Relaxed crystal structures

Y2Mg3Ge3O12 (I41/acd), relaxed in r2SCAN:
{"group": "I4_1/acd", "origin": 2, "cell": {"a": 12.276, "c": 12.056}, "sites": [["Mg", "16c", 0, 0, 0], ["Mg", "8b", 0, 0.25, 0.125], ["Y", "16e", 0.1209, 0, 0.25], ["Ge", "8a", 0, 0.25, 0.375], ["Ge", "16e", 0.3736, 0, 0.25], ["O", "32g", -0.0343, 0.0545, 0.1542], ["O", "32g", 0.1557, -0.0304, 0.0569], ["O", "32g", 0.0573, 0.1583, -0.0279]]}

LiMgTiSbO6 (R3), relaxed in r2SCAN:
{"group": "R3", "cell": {"a": 5.127, "c": 14.061}, "sites": [["Sb", "3a", 0, 0, 0.154], ["Li", "3a", 0, 0, 0.3744], ["Mg", "3a", 0, 0, 0.6493], ["Ti", "3a", 0, 0, 0.8544], ["O", "9b", 0.3174, 0.0149, 0.2442], ["O", "9b", 0.6907, 0.9746, 0.7552]]}

Mg2InTaO6 (R3), relaxed in PBEsol:
{"group": "R3", "cell": {"a": 5.246, "c": 14.118}, "sites": [["Ta", "3a", 0, 0, 0.154], ["Mg", "3a", 0, 0, 0.3612], ["In", "3a", 0, 0, 0.6474], ["Mg", "3a", 0, 0, 0.8614], ["O", "9b", 0.2939, 0.0085, 0.2525], ["O", "9b", 0.6754, 0.9805, 0.7579]]}

Li2Mg2W2O9 (P3c1), relaxed in r2SCAN:
{"group": "P3c1", "cell": {"a": 5.11, "c": 13.919}, "sites": [["W", "2a", 0, 0, 0.142], ["W", "2a", 0, 0, 0.3553], ["Li", "2b", "1/3", "2/3", 0.0283], ["Mg", "2b", "1/3", "2/3", 0.3102], ["Mg", "2c", "2/3", "1/3", 0.9919], ["Li", "2c", "2/3", "1/3", 0.2071], ["O", "6d", 0.2765, -0.0102, 0.2506], ["O", "6d", 0.0159, 0.3305, 0.9116], ["O", "6d", 0.9725, 0.6714, 0.084]]}

LiMgInTeO6 (R3), relaxed in r2SCAN:
{"group": "R3", "cell": {"a": 5.221, "c": 13.876}, "sites": [["Te", "3a", 0, 0, 0.16], ["Mg", "3a", 0, 0, 0.3663], ["In", "3a", 0, 0, 0.652], ["Li", "3a", 0, 0, 0.8706], ["O", "9b", 0.286, 0.0012, 0.2505], ["O", "9b", 0.6583, 0.9714, 0.7557]]}

LiMgInTeO6 (R3), relaxed in r2SCAN:
{"group": "R3", "cell": {"a": 5.202, "c": 14.118}, "sites": [["Te", "3a", 0, 0, 0.16], ["Li", "3a", 0, 0, 0.3746], ["In", "3a", 0, 0, 0.6493], ["Mg", "3a", 0, 0, 0.8556], ["O", "9b", 0.2947, 0.0037, 0.2461], ["O", "9b", 0.6684, 0.9649, 0.7576]]}

LiMgScTeO6 (R3), relaxed in r2SCAN:
{"group": "R3", "cell": {"a": 5.166, "c": 14.018}, "sites": [["Te", "3a", 0, 0, 0.16], ["Li", "3a", 0, 0, 0.3764], ["Sc", "3a", 0, 0, 0.6514], ["Mg", "3a", 0, 0, 0.8577], ["O", "9b", 0.2909, -0.0109, 0.2458], ["O", "9b", 0.67, 0.959, 0.756]]}

LiMgTiSbO6 (R3), relaxed in r2SCAN:
{"group": "R3", "cell": {"a": 5.119, "c": 13.59}, "sites": [["Sb", "3a", 0, 0, 0.158], ["Li", "3a", 0, 0, 0.3776], ["Ti", "3a", 0, 0, 0.654], ["Mg", "3a", 0, 0, 0.8631], ["O", "9b", 0.2929, -0.0313, 0.2519], ["O", "9b", 0.6872, 0.9687, 0.7542]]}

NaLaMgTeO6 (P21), relaxed in PBEsol:
{"group": "P2_1", "cell": {"a": 5.546, "b": 5.535, "c": 7.904, "beta": 89.77}, "sites": [["La", "2a", 0.7507, 0.028, 0.0008], ["Na", "2a", 0.7573, 0.9911, 0.5013], ["Te", "2a", 0.2532, 0.005, 0.7431], ["Mg", "2a", 0.7502, 0.5073, 0.7313], ["O", "2a", 0.8105, 0.4968, 0.0069], ["O", "2a", 0.6709, 0.5275, 0.4867], ["O", "2a", 0.4732, 0.2677, 0.801], ["O", "2a", 0.0515, 0.7241, 0.7299], ["O", "2a", 0.9778, 0.2131, 0.7343], ["O", "2a", 0.5176, 0.7855, 0.7994]]}

Li2Mg2W2O9 (P-3c1), relaxed in r2SCAN:
{"group": "P-3c1", "cell": {"a": 5.128, "c": 14.064}, "sites": [["Li", "4d", "1/3", "2/3", 0.0206], ["Mg", "4d", "1/3", "2/3", 0.3119], ["W", "4c", 0, 0, 0.1421], ["O", "6f", 0.2851, 0, 0.25], ["O", "12g", 0.0314, 0.3337, 0.9107]]}

LiMgScTeO6 (P1), relaxed in r2SCAN:
{"group": "P1", "cell": {"a": 6.09, "b": 6.084, "c": 6.1, "alpha": 91.34, "beta": 91.37, "gamma": 90.6}, "sites": [["Te", "1a", 0, 0, 0], ["Te", "1a", 0.4872, 0.4995, 0.491], ["Li", "1a", 0.238, 0.4441, 0.9612], ["Sc", "1a", 0.7384, 0.5648, 0.0542], ["Mg", "1a", 0.9384, 0.2455, 0.4335], ["Mg", "1a", 0.0513, 0.7447, 0.5586], ["Li", "1a", 0.429, 0.9648, 0.2467], ["Sc", "1a", 0.549, 0.0585, 0.7469], ["O", "1a", 0.2888, 0.0938, 0.9476], ["O", "1a", 0.9317, 0.2939, 0.0929], ["O", "1a", 0.0721, 0.9531, 0.2988], ["O", "1a", 0.692, 0.9103, 0.0319], ["O", "1a", 0.0323, 0.6987, 0.9051], ["O", "1a", 0.9015, 0.0467, 0.6988], ["O", "1a", 0.4307, 0.5619, 0.1927], ["O", "1a", 0.1911, 0.4317, 0.5466], ["O", "1a", 0.5694, 0.1983, 0.4336], ["O", "1a", 0.5704, 0.4241, 0.791], ["O", "1a", 0.7899, 0.5709, 0.4236], ["O", "1a", 0.4166, 0.7959, 0.5791]]}

LiMgScTeO6 (R3), relaxed in r2SCAN:
{"group": "R3", "cell": {"a": 5.226, "c": 13.859}, "sites": [["Te", "3a", 0, 0, 0.158], ["Li", "3a", 0, 0, 0.3719], ["Mg", "3a", 0, 0, 0.6496], ["Sc", "3a", 0, 0, 0.8616], ["O", "9b", 0.2835, -0.0179, 0.2453], ["O", "9b", 0.6715, 0.9525, 0.7545]]}
